Relaxed structures: F-43m BeS(110) on P-3m1 La2O3(0001)

4 cells of BeS(110) on 5 of La2O3(0001), with [1-10] along [1-100]; the film is strained by +0.8% and −1.2% in the plane and +0.0% along its normal. The learned potential PET-MAD placed the film on the substrate, for up to three pairs of terminations. DFT then relaxed up to 6 Å on each side of the interface, with the rest of the substrate held and the rest of the film rigid, and the same atoms of each slab alone.

The interface (44 Be, 30 La, 45 O and 44 S atoms), relaxed in r2SCAN+rVV10:
163
Lattice="0 6.7967 0 -9.8102 -3.3984 0 0 0 50.4" pbc="T T F"
O -5.888 -1.136 7.348
O -7.849 2.262 7.348
O -3.925 2.262 7.348
O -0.001 2.262 7.348
O -1.963 5.66 7.348
La -7.851 -2.271 7.976
La -5.889 1.127 7.976
La -1.965 1.127 7.976
La -3.927 4.525 7.976
La -0.003 4.525 7.976
O -9.808 -3.392 9.511
O -7.846 0.007 9.511
O -3.921 0.007 9.511
O -5.883 3.405 9.511
O -1.959 3.405 9.511
La -5.889 -1.135 11.005
La -7.851 2.263 11.005
La -3.927 2.263 11.005
La -0.003 2.263 11.005
La -1.965 5.662 11.005
O -7.846 -2.265 11.678
O -9.808 1.134 11.678
O -5.884 1.134 11.678
O -1.96 1.134 11.678
O -3.922 4.532 11.678
O -5.886 -1.133 13.444
O -7.848 2.266 13.444
O -3.924 2.266 13.444
O 0 2.266 13.444
O -1.962 5.664 13.444
La -7.848 -2.266 14.102
La -5.886 1.133 14.102
La -1.962 1.133 14.102
La -3.924 4.531 14.102
La 0 4.531 14.102
O -7.848 0 15.593
O -3.924 0 15.593
O 0 0 15.593
O -5.886 3.398 15.593
O -1.962 3.398 15.593
La -5.886 -1.133 17.084
La -7.848 2.266 17.084
La -3.924 2.266 17.084
La 0 2.266 17.084
La -1.962 5.664 17.084
O -7.848 -2.266 17.742
O -5.886 1.133 17.742
O -1.962 1.133 17.742
O -3.924 4.531 17.742
O 0 4.531 17.742
O -5.845 -1.103 19.499
O -0.019 2.313 19.474
O -1.91 5.629 19.527
O -4.006 2.272 19.611
O -7.854 2.203 19.687
La -7.852 -2.237 20.179
La -1.964 1.141 20.176
La -0.014 4.493 20.249
La -3.897 4.578 20.183
La -5.903 1.075 20.257
O -7.887 -0.473 21.702
O -3.649 -0.123 21.709
O -2.066 3.187 21.709
O -0.085 0.467 21.821
O -5.942 3.822 21.88
O -6.013 1.23 22.837
O -9.678 1.352 22.879
La -9.783 -0.94 23.068
La -3.975 2.41 23.064
La -5.897 -1.034 23.242
La -7.8 2.562 23.324
La -1.924 5.902 23.333
O -3.589 4.564 24.101
O -7.88 -2.033 24.309
O -2.809 1.027 24.446
Be -4.032 4.528 25.613
Be -8.52 -2.091 25.738
S -5.176 2.778 25.75
Be -3.671 1.077 25.752
S -0.038 6.339 25.767
S -5.079 -0.491 25.941
S -0.121 2.926 25.903
Be -9.022 1.221 26.389
S -2.598 4.583 27.421
S -2.559 1.184 27.547
Be -6.222 2.891 27.538
Be -1.363 6.285 27.523
S -7.45 -2.211 27.552
Be -6.234 -0.531 27.61
S -7.457 1.191 27.629
Be -1.387 2.892 27.575
Be -3.764 4.589 29.213
S -0.131 6.28 29.25
Be -8.697 -2.216 29.25
S -5.004 -0.513 29.295
Be -8.719 1.186 29.319
Be -3.783 1.185 29.26
S -5.004 2.89 29.254
S -0.127 2.884 29.275
S -7.472 -2.212 30.979
Be -6.24 -0.514 30.979
S -7.472 1.186 30.979
S -2.567 1.186 30.979
Be -6.24 2.885 30.979
Be -1.335 2.885 30.979
S -2.567 4.585 30.979
Be -1.335 6.283 30.979
Be -8.692 -2.213 32.699
S -5.019 -0.513 32.7
Be -8.692 1.186 32.699
Be -3.787 1.185 32.699
S -5.019 2.886 32.7
S -0.114 2.886 32.7
Be -3.787 4.584 32.699
S -0.114 6.284 32.7
S -7.472 -2.212 34.42
Be -6.24 -0.514 34.42
S -7.472 1.186 34.42
S -2.567 1.186 34.42
Be -6.24 2.885 34.42
Be -1.335 2.885 34.42
S -2.567 4.585 34.42
Be -1.335 6.283 34.42
Be -8.692 -2.213 36.14
S -5.019 -0.513 36.14
Be -8.692 1.186 36.14
Be -3.787 1.185 36.14
S -5.019 2.886 36.14
S -0.114 2.886 36.14
Be -3.787 4.584 36.14
S -0.114 6.284 36.14
S -7.472 -2.212 37.86
Be -6.24 -0.514 37.86
S -7.472 1.186 37.86
S -2.567 1.186 37.86
Be -6.24 2.885 37.86
Be -1.335 2.885 37.86
S -2.567 4.585 37.86
Be -1.335 6.283 37.86
Be -8.697 -2.214 39.551
S -5.027 -0.514 39.582
Be -8.697 1.185 39.551
Be -3.792 1.185 39.551
S -5.027 2.884 39.582
S -0.122 2.884 39.582
Be -3.792 4.583 39.551
S -0.122 6.283 39.582
S -7.47 -2.214 41.278
Be -6.241 -0.515 41.334
S -7.47 1.185 41.278
S -2.564 1.185 41.278
Be -6.241 2.883 41.334
Be -1.335 2.883 41.334
S -2.564 4.583 41.278
Be -1.335 6.282 41.334
Be -9.036 -2.215 42.588
Be -9.036 1.183 42.588
Be -4.131 1.183 42.588
Be -4.131 4.582 42.588
S -5.082 -0.517 43.083
S -5.082 2.882 43.083
S -0.177 2.882 43.083
S -0.177 6.28 43.083

The strained slab of F-43m BeS(110) alone (44 Be and 44 S atoms), relaxed in r2SCAN+rVV10:
88
Lattice="0 6.7967 0 -9.8102 -3.3984 0 0 0 30.72" pbc="T T F"
S -5.068 -0.511 6.687
S -5.068 2.887 6.687
S -0.162 2.888 6.687
S -0.162 6.286 6.687
Be -9.011 -2.21 7.161
Be -9.011 1.188 7.161
Be -4.106 1.188 7.16
Be -4.106 4.587 7.16
Be -6.234 -0.511 8.428
Be -6.234 2.888 8.428
Be -1.329 2.888 8.428
Be -1.329 6.286 8.428
S -7.465 -2.21 8.492
S -7.465 1.189 8.492
S -2.56 1.189 8.492
S -2.56 4.587 8.492
Be -8.693 -2.209 10.222
S -5.025 -0.51 10.197
Be -8.693 1.189 10.222
Be -3.788 1.189 10.222
S -5.025 2.888 10.197
S -0.12 2.888 10.197
Be -3.788 4.587 10.222
S -0.12 6.286 10.197
S -7.467 -2.209 11.919
Be -6.235 -0.51 11.919
S -7.467 1.19 11.919
S -2.562 1.19 11.919
Be -6.235 2.888 11.919
Be -1.33 2.888 11.919
S -2.562 4.588 11.919
Be -1.33 6.286 11.919
Be -8.688 -2.21 13.64
S -5.014 -0.51 13.64
Be -8.688 1.189 13.64
Be -3.782 1.189 13.64
S -5.014 2.889 13.64
S -0.109 2.889 13.64
Be -3.782 4.587 13.64
S -0.109 6.287 13.64
S -7.467 -2.209 15.36
Be -6.235 -0.51 15.36
S -7.467 1.19 15.36
S -2.562 1.19 15.36
Be -6.235 2.888 15.36
Be -1.33 2.888 15.36
S -2.562 4.588 15.36
Be -1.33 6.286 15.36
Be -8.688 -2.21 17.08
S -5.014 -0.51 17.08
Be -8.688 1.189 17.08
Be -3.782 1.189 17.08
S -5.014 2.889 17.08
S -0.109 2.889 17.08
Be -3.782 4.587 17.08
S -0.109 6.287 17.08
S -7.467 -2.209 18.801
Be -6.235 -0.51 18.8
S -7.467 1.19 18.801
S -2.562 1.19 18.801
Be -6.235 2.888 18.8
Be -1.33 2.888 18.8
S -2.562 4.588 18.801
Be -1.33 6.286 18.8
Be -8.693 -2.21 20.491
S -5.022 -0.511 20.522
Be -8.693 1.188 20.491
Be -3.787 1.188 20.491
S -5.022 2.887 20.522
S -0.117 2.887 20.522
Be -3.787 4.586 20.491
S -0.117 6.286 20.522
S -7.465 -2.211 22.219
S -7.465 1.188 22.219
S -2.56 1.188 22.219
S -2.56 4.586 22.219
Be -6.236 -0.512 22.274
Be -6.236 2.886 22.274
Be -1.331 2.887 22.274
Be -1.331 6.285 22.274
Be -9.031 -2.212 23.528
Be -9.031 1.186 23.528
Be -4.126 1.186 23.528
Be -4.126 4.585 23.528
S -5.078 -0.513 24.023
S -5.078 2.885 24.023
S -0.172 2.885 24.023
S -0.172 6.283 24.023
